Relaxed structures: I-4 Cu2ZnGeTe4(001) on Fm-3m LiF(100)

2 cells of Cu2ZnGeTe4(001) on 9 of LiF(100), with [110] along [011]; the film is strained by −0.7% and −0.7% in the plane and +0.9% along its normal. The learned potential PET-MAD placed the film on the substrate, for up to three pairs of terminations. DFT then relaxed up to 6 Å on each side of the interface, with the rest of the substrate held and the rest of the film rigid, and the same atoms of each slab alone.

The interface (16 Cu, 81 F, 8 Ge, 81 Li, 32 Te and 8 Zn atoms), relaxed in r2SCAN+rVV10:
226
Lattice="8.4139 0 0 0 8.4139 0 0 0 53.76" pbc="T T F"
F 1.407 1.402 6.576
F 4.212 1.402 6.576
F 7.016 1.402 6.576
F 1.407 4.207 6.576
F 4.212 4.207 6.576
F 7.016 4.207 6.576
F 1.407 7.011 6.576
F 4.212 7.011 6.576
F 7.016 7.011 6.576
Li 0.002 2.803 6.658
Li 2.806 2.803 6.658
Li 5.611 2.803 6.658
Li 0.002 5.607 6.658
Li 2.806 5.607 6.658
Li 5.611 5.607 6.658
Li 0.002 8.412 6.658
Li 2.806 8.412 6.658
Li 5.611 8.412 6.658
F 0.003 -0.001 8.603
F 2.807 -0.001 8.603
F 5.612 -0.001 8.603
Li 1.407 1.404 8.592
Li 4.211 1.404 8.592
Li 7.016 1.404 8.592
F 0.003 2.804 8.603
F 2.807 2.804 8.603
F 5.612 2.804 8.603
Li 1.407 4.209 8.592
Li 4.211 4.209 8.592
Li 7.016 4.209 8.592
F 0.003 5.609 8.603
F 2.807 5.609 8.603
F 5.612 5.609 8.603
Li 1.407 7.013 8.592
Li 4.211 7.013 8.592
Li 7.016 7.013 8.592
Li 0 0 10.592
Li 2.805 0 10.592
Li 5.609 0 10.592
F 1.402 1.402 10.592
F 4.207 1.402 10.592
F 7.012 1.402 10.592
Li 0 2.805 10.592
Li 2.805 2.805 10.592
Li 5.609 2.805 10.592
F 1.402 4.207 10.592
F 4.207 4.207 10.592
F 7.012 4.207 10.592
Li 0 5.609 10.592
Li 2.805 5.609 10.592
Li 5.609 5.609 10.592
F 1.402 7.012 10.592
F 4.207 7.012 10.592
F 7.012 7.012 10.592
F 0 0 12.575
F 2.805 0 12.575
F 5.609 0 12.575
Li 1.402 1.402 12.575
Li 4.207 1.402 12.575
Li 7.012 1.402 12.575
F 0 2.805 12.575
F 2.805 2.805 12.575
F 5.609 2.805 12.575
Li 1.402 4.207 12.575
Li 4.207 4.207 12.575
Li 7.012 4.207 12.575
F 0 5.609 12.575
F 2.805 5.609 12.575
F 5.609 5.609 12.575
Li 1.402 7.012 12.575
Li 4.207 7.012 12.575
Li 7.012 7.012 12.575
Li 0 0 14.558
Li 2.805 0 14.558
Li 5.609 0 14.558
F 1.402 1.402 14.558
F 4.207 1.402 14.558
F 7.012 1.402 14.558
Li 0 2.805 14.558
Li 2.805 2.805 14.558
Li 5.609 2.805 14.558
F 1.402 4.207 14.558
F 4.207 4.207 14.558
F 7.012 4.207 14.558
Li 0 5.609 14.558
Li 2.805 5.609 14.558
Li 5.609 5.609 14.558
F 1.402 7.012 14.558
F 4.207 7.012 14.558
F 7.012 7.012 14.558
F 0 0 16.541
F 2.805 0 16.541
F 5.609 0 16.541
Li 1.402 1.402 16.541
Li 4.207 1.402 16.541
Li 7.012 1.402 16.541
F 0 2.805 16.541
F 2.805 2.805 16.541
F 5.609 2.805 16.541
Li 1.402 4.207 16.541
Li 4.207 4.207 16.541
Li 7.012 4.207 16.541
F 0 5.609 16.541
F 2.805 5.609 16.541
F 5.609 5.609 16.541
Li 1.402 7.012 16.541
Li 4.207 7.012 16.541
Li 7.012 7.012 16.541
Li 2.796 0.004 18.534
F 1.396 1.403 18.535
F 4.205 1.403 18.531
F 7.011 1.403 18.524
Li 0.003 2.806 18.529
Li 2.796 2.802 18.535
Li 5.601 2.807 18.524
F 1.396 4.202 18.532
F 4.204 4.202 18.527
F 7.011 4.201 18.529
Li 2.795 5.61 18.531
Li 5.607 5.608 18.53
Li 8.41 5.609 18.534
F 1.396 7.017 18.532
F 4.204 7.017 18.527
F 7.011 7.018 18.53
Li 0.003 8.411 18.529
Li 5.602 8.411 18.526
F 2.797 0.008 20.523
F 5.617 0.026 20.529
F 8.395 0.02 20.545
Li 4.191 1.403 20.532
Li 7.012 1.402 20.464
F 2.797 2.799 20.525
F 5.616 2.779 20.526
F 8.395 2.785 20.546
Li 1.397 4.212 20.541
Li 4.188 4.216 20.515
Li 7.01 4.21 20.529
F 2.789 5.611 20.499
F 5.606 5.61 20.486
F 8.41 5.61 20.511
Li 1.397 7.009 20.54
Li 4.189 7.003 20.514
Li 7.01 7.008 20.529
Li 1.4 1.405 20.56
F 4.206 4.219 22.448
F 4.206 7.005 22.445
Li 0.03 2.843 22.531
Li 2.786 2.826 22.53
Li 5.56 2.871 22.456
F 1.392 4.217 22.52
F 6.986 4.205 22.481
Li 2.801 5.611 22.505
Li 5.599 5.613 22.463
Li 8.398 5.61 22.506
F 1.393 7.007 22.521
F 6.99 7.011 22.484
Li 5.565 8.35 22.465
Li 0.027 8.375 22.525
Li 2.787 8.395 22.518
F 1.394 1.402 22.553
F 4.206 1.405 22.569
F 6.996 1.398 22.82
Ge 6.639 1.425 25.187
Cu 4.256 1.396 25.256
Te 7.854 3.634 25.743
Te 3.695 3.781 25.732
Te 3.598 7.414 25.703
Te 7.88 7.632 25.838
Cu 5.74 3.282 27.225
Zn 1.63 3.355 27.196
Cu 1.617 7.697 27.247
Zn 5.655 7.419 27.264
Te 1.515 5.585 28.743
Te 5.728 1.239 28.776
Te 1.419 1.282 28.786
Te 5.628 5.312 28.804
Ge 3.571 1.297 30.283
Cu 7.779 1.296 30.279
Cu 3.572 5.503 30.279
Ge 7.778 5.504 30.283
Te 3.532 3.447 31.802
Te 7.825 3.354 31.803
Te 3.618 7.561 31.803
Te 7.739 7.654 31.802
Cu 1.472 3.404 33.289
Zn 5.678 3.405 33.295
Zn 1.471 7.612 33.295
Cu 5.679 7.611 33.289
Te 1.509 1.348 34.782
Te 5.632 1.253 34.781
Te 1.425 5.46 34.781
Te 5.716 5.555 34.782
Cu 3.572 1.296 36.298
Ge 7.778 1.297 36.302
Ge 3.571 5.504 36.302
Cu 7.779 5.503 36.298
Te 3.618 3.354 37.822
Te 7.739 3.447 37.821
Te 7.825 7.561 37.822
Te 3.532 7.654 37.821
Zn 1.471 3.405 39.314
Cu 5.679 3.404 39.308
Cu 1.472 7.611 39.308
Zn 5.678 7.612 39.314
Te 1.425 1.253 40.8
Te 5.716 1.348 40.801
Te 5.632 5.46 40.8
Te 1.509 5.555 40.801
Ge 3.571 1.297 42.321
Cu 7.779 1.296 42.317
Cu 3.572 5.503 42.317
Ge 7.778 5.504 42.321
Te 7.843 3.382 43.809
Te 7.64 7.641 43.778
Te 3.531 3.421 43.899
Te 3.567 7.556 43.89
Zn 5.702 3.28 45.365
Cu 1.448 3.385 45.377
Zn 1.394 7.776 45.375
Cu 5.647 7.514 45.454
Cu 7.851 6.33 46.069
Te 6.364 1.2 46.873
Te 0.786 1.423 46.889
Te 1.69 5.486 46.903
Te 5.763 5.312 47.109
Ge 3.839 7.171 47.209

The strained slab of I-4 Cu2ZnGeTe4(001) alone (16 Cu, 8 Ge, 32 Te and 8 Zn atoms), relaxed in r2SCAN+rVV10:
64
Lattice="8.4139 0 0 0 8.4139 0 0 0 35.84" pbc="T T F"
Ge 0.537 1.147 7.068
Te 3.455 3.672 7.375
Te 3.482 7.245 7.455
Te 7.746 7.33 7.453
Te 7.581 3.286 7.618
Cu 2.82 1.255 7.89
Zn 1.395 3.682 8.94
Zn 5.558 7.612 8.915
Cu 5.344 3.28 8.979
Cu 1.427 7.774 8.975
Te 5.697 1.303 10.518
Te 1.396 1.422 10.537
Te 5.597 5.407 10.485
Te 1.502 5.731 10.546
Ge 3.545 1.303 12.03
Cu 7.753 1.302 12.025
Cu 3.546 5.509 12.025
Ge 7.751 5.51 12.03
Te 7.799 3.36 13.55
Te 3.506 3.453 13.549
Te 3.592 7.567 13.55
Te 7.713 7.66 13.549
Cu 1.445 3.411 15.036
Zn 5.652 3.411 15.041
Zn 1.445 7.618 15.041
Cu 5.652 7.617 15.036
Te 5.606 1.26 16.527
Te 1.482 1.354 16.529
Te 1.399 5.466 16.527
Te 5.689 5.561 16.529
Cu 3.546 1.302 18.044
Ge 7.751 1.303 18.049
Ge 3.545 5.51 18.049
Cu 7.753 5.509 18.044
Te 3.592 3.36 19.569
Te 7.713 3.453 19.568
Te 7.799 7.567 19.569
Te 3.506 7.66 19.568
Zn 1.445 3.411 21.06
Cu 5.652 3.411 21.055
Cu 1.445 7.617 21.055
Zn 5.652 7.618 21.06
Te 1.399 1.26 22.547
Te 5.689 1.354 22.548
Te 5.606 5.466 22.547
Te 1.482 5.561 22.548
Ge 3.545 1.303 24.068
Cu 7.753 1.302 24.063
Cu 3.546 5.509 24.063
Ge 7.751 5.51 24.068
Te 7.614 7.647 25.524
Te 3.505 3.427 25.645
Te 7.817 3.388 25.556
Te 3.541 7.562 25.637
Zn 5.676 3.286 27.112
Cu 1.421 3.391 27.123
Zn 1.367 7.782 27.122
Cu 5.621 7.52 27.201
Cu 7.825 6.336 27.816
Te 6.338 1.206 28.62
Te 0.759 1.429 28.636
Te 1.664 5.492 28.65
Te 5.737 5.318 28.855
Ge 3.812 7.177 28.956
